Relaxed structures from a DFT study of atomic O adsorbed on Si-terminated C54-TiSi2(111) precovered with 13.2 Si per nm²

They can include metastable forms and reference structures, such as a clean host or a free molecule. Learned potentials proposed many of the starting structures, and made any amorphous part.

A slab (OSi66Ti24), relaxed in rev-vdW-DF2 with the first 30 atoms held:
91
Lattice="11.8869 0 0 -3.2621 11.4608 0 0 0 22.5" pbc="T T F"
Si 0.07 2.651 6
Si 6.014 2.651 6
Si 2.945 6.471 6
Si 8.889 6.471 6
Si -0.123 10.292 6
Si 5.82 10.292 6
Si 3.042 1.896 6.934
Si 8.986 1.896 6.934
Si -0.026 5.716 6.934
Si 5.917 5.716 6.934
Si 2.849 9.536 6.934
Si 8.792 9.536 6.934
Ti 5.072 0.384 7.256
Ti 11.016 0.384 7.256
Ti 2.004 4.204 7.256
Ti 7.947 4.204 7.256
Ti -1.065 8.024 7.256
Ti 4.879 8.024 7.256
Ti -0.968 3.448 8.19
Ti 4.975 3.448 8.19
Ti 1.907 7.269 8.19
Ti 7.85 7.269 8.19
Ti -1.162 11.089 8.19
Ti 4.782 11.089 8.19
Si 1.062 1.936 8.512
Si 7.005 1.936 8.512
Si 3.937 5.757 8.512
Si 9.88 5.757 8.512
Si 0.868 9.577 8.512
Si 6.812 9.577 8.512
Si 4.012 1.198 9.432
Si 9.954 1.184 9.417
Si 0.942 5.013 9.423
Si 6.88 5.021 9.429
Si -2.122 8.839 9.431
Si 3.8 8.827 9.441
Si 2.916 3.446 9.716
Si 8.842 3.429 9.673
Si -0.171 7.262 9.689
Si 5.782 7.272 9.73
Si 2.717 11.073 9.699
Si 8.659 11.087 9.702
Si -0.035 2.642 10.649
Si 8.799 6.493 10.649
Si -0.223 10.323 10.637
Si 5.918 2.676 10.655
Si 2.847 6.465 10.65
Si 5.695 10.272 10.668
Ti 7.937 1.122 10.945
Ti 2.032 1.173 11.036
Ti -1.071 4.941 10.969
Ti 4.904 4.981 11.039
Ti 1.786 8.774 11.039
Ti 7.776 8.801 11.006
Ti 4.967 0.418 11.913
Ti 10.893 0.417 11.935
Ti 1.871 4.199 11.95
Ti 7.858 4.252 11.897
Ti -1.17 8.087 11.934
Ti 4.741 8.03 12.007
Si 9.801 2.691 12.111
Si 0.809 6.498 12.12
Si 3.935 2.788 12.23
Si 6.803 6.601 12.193
Si 3.681 10.343 12.213
Si -2.209 10.449 12.179
Si 6.962 1.962 13.094
Si 9.845 5.819 13.117
Si 0.966 2.023 13.226
Si 6.824 9.713 13.178
Si 3.943 5.756 13.27
Si 0.822 9.674 13.266
Si 3.007 0.396 13.523
Si 8.759 0.491 13.469
Si 5.925 4.161 13.499
Si -0.287 4.272 13.496
Si 2.52 7.828 13.458
Si 8.678 7.999 13.451
Si 10.572 1.959 14.348
Si 7.799 5.669 14.346
Si -1.394 9.514 14.337
Si 4.943 1.836 14.382
Si 1.566 5.638 14.364
Si 4.716 9.655 14.351
O 1.781 8.943 14.49
Si 8.592 11.261 14.513
Si 2.895 3.612 14.556
Si 5.751 7.35 14.564
Si 1.917 1.332 15.42
Si 7.716 8.939 15.442
Si 4.864 5.045 15.452

A slab (OSi66Ti24), relaxed in rev-vdW-DF2 with the first 30 atoms held:
91
Lattice="11.8869 0 0 -3.2621 11.4608 0 0 0 22.5" pbc="T T F"
Si 0.07 2.651 6
Si 6.014 2.651 6
Si 2.945 6.471 6
Si 8.889 6.471 6
Si -0.123 10.292 6
Si 5.82 10.292 6
Si 3.042 1.896 6.934
Si 8.986 1.896 6.934
Si -0.026 5.716 6.934
Si 5.917 5.716 6.934
Si 2.849 9.536 6.934
Si 8.792 9.536 6.934
Ti 5.072 0.384 7.256
Ti 11.016 0.384 7.256
Ti 2.004 4.204 7.256
Ti 7.947 4.204 7.256
Ti -1.065 8.024 7.256
Ti 4.879 8.024 7.256
Ti -0.968 3.448 8.19
Ti 4.975 3.448 8.19
Ti 1.907 7.269 8.19
Ti 7.85 7.269 8.19
Ti -1.162 11.089 8.19
Ti 4.782 11.089 8.19
Si 1.062 1.936 8.512
Si 7.005 1.936 8.512
Si 3.937 5.757 8.512
Si 9.88 5.757 8.512
Si 0.868 9.577 8.512
Si 6.812 9.577 8.512
Si 4.014 1.196 9.434
Si 9.939 1.191 9.426
Si 0.928 5.007 9.417
Si 6.897 5.031 9.423
Si -2.115 8.842 9.431
Si 3.802 8.829 9.422
Si 2.905 3.446 9.694
Si 8.842 3.439 9.689
Si -0.17 7.25 9.677
Si 5.779 7.279 9.72
Si 2.709 11.08 9.688
Si 8.663 11.089 9.72
Si 5.71 10.288 10.648
Si -0.052 2.62 10.658
Si 5.942 2.679 10.659
Si 2.882 6.461 10.685
Si 8.813 6.501 10.656
Si -0.21 10.311 10.651
Ti 7.935 1.123 11.007
Ti 2.021 1.157 11.03
Ti -1.068 4.915 11.009
Ti 4.93 4.979 11.01
Ti 1.808 8.751 11.014
Ti 7.783 8.816 11.008
Ti 4.983 0.451 11.914
Ti 1.857 4.182 11.921
Ti 7.852 4.271 11.918
Ti -1.138 8.071 11.916
Ti 10.85 0.395 11.951
Si 0.779 6.48 12.004
Ti 4.724 8.057 11.995
Si 3.923 2.778 12.146
Si 6.816 6.659 12.145
Si 3.688 10.357 12.104
Si 9.796 2.687 12.158
Si -2.222 10.435 12.21
Si 3.956 5.874 13.095
Si 0.831 9.659 13.148
Si 0.981 1.986 13.22
Si 7.017 2.092 13.181
Si 10.019 5.871 13.224
Si 6.765 9.653 13.181
Si 2.998 0.356 13.443
Si 8.684 0.408 13.544
Si 5.798 4.277 13.523
Si 8.735 8.032 13.455
Si -0.144 4.285 13.658
Si 2.554 8.198 13.767
Si 7.836 5.746 14.21
Si 4.888 1.938 14.324
Si 1.945 5.433 14.346
Si 10.57 1.923 14.351
Si -1.232 9.483 14.371
Si 4.328 9.664 14.404
Si 5.725 7.716 14.531
Si 8.569 11.267 14.502
Si 2.761 3.224 14.62
O 1.927 7.044 14.877
Si 1.936 0.996 15.446
Si 7.747 9.015 15.395
Si 5.914 5.536 15.659

A slab (OSi66Ti24), relaxed in rev-vdW-DF2 with the first 30 atoms held:
91
Lattice="11.8869 0 0 -3.2621 11.4608 0 0 0 22.5" pbc="T T F"
Si 0.07 2.651 6
Si 6.014 2.651 6
Si 2.945 6.471 6
Si 8.889 6.471 6
Si -0.123 10.292 6
Si 5.82 10.292 6
Si 3.042 1.896 6.934
Si 8.986 1.896 6.934
Si -0.026 5.716 6.934
Si 5.917 5.716 6.934
Si 2.849 9.536 6.934
Si 8.792 9.536 6.934
Ti 5.072 0.384 7.256
Ti 11.016 0.384 7.256
Ti 2.004 4.204 7.256
Ti 7.947 4.204 7.256
Ti -1.065 8.024 7.256
Ti 4.879 8.024 7.256
Ti -0.968 3.448 8.19
Ti 4.975 3.448 8.19
Ti 1.907 7.269 8.19
Ti 7.85 7.269 8.19
Ti -1.162 11.089 8.19
Ti 4.782 11.089 8.19
Si 1.062 1.936 8.512
Si 7.005 1.936 8.512
Si 3.937 5.757 8.512
Si 9.88 5.757 8.512
Si 0.868 9.577 8.512
Si 6.812 9.577 8.512
Si 4.008 1.196 9.438
Si 9.945 1.185 9.429
Si 0.944 5.003 9.422
Si 6.879 5.016 9.432
Si -2.118 8.843 9.427
Si 3.815 8.826 9.418
Si 2.923 3.445 9.721
Si 8.837 3.44 9.679
Si -0.168 7.25 9.674
Si 5.792 7.266 9.714
Si 2.703 11.075 9.684
Si 8.666 11.097 9.738
Si 2.837 6.458 10.646
Si -0.024 2.644 10.657
Si 5.921 2.679 10.662
Si 8.794 6.497 10.651
Si -0.227 10.313 10.66
Si 5.721 10.277 10.659
Ti 7.936 1.114 10.988
Ti 2.026 1.165 11.05
Ti -1.07 4.94 10.969
Ti 4.903 4.99 11.038
Ti 1.803 8.76 10.961
Ti 7.792 8.812 11.014
Ti 4.98 0.442 11.919
Ti 1.884 4.231 11.942
Ti 7.851 4.261 11.919
Ti 4.724 8.014 11.936
Ti -1.163 8.072 11.895
Ti 10.885 0.367 12.025
Si 9.812 2.68 12.093
Si 0.798 6.514 12.121
Si 3.67 10.318 12.109
Si 3.934 2.8 12.235
Si 6.808 6.628 12.204
Si -2.182 10.446 12.29
Si 6.977 1.998 13.14
Si 9.85 5.823 13.112
Si 6.64 9.511 13.144
Si 0.83 9.61 13.108
Si 1.032 2.1 13.218
Si 3.872 5.842 13.238
Si 3.016 0.356 13.513
Si 8.74 0.431 13.55
Si 5.903 4.223 13.526
Si -0.261 4.293 13.49
Si 2.604 8.081 13.481
Si 8.754 8.053 13.486
Si 10.528 2.084 14.333
Si 1.569 5.772 14.337
Si 4.922 1.882 14.379
Si 7.814 5.762 14.366
Si -1.158 9.465 14.384
Si 4.393 9.599 14.354
Si 11.848 0.11 14.625
Si 2.836 3.662 14.562
Si 5.697 7.55 14.596
Si 1.981 1.325 15.425
Si 4.795 5.133 15.436
Si 7.755 8.756 15.575
O 7.876 10.467 15.671
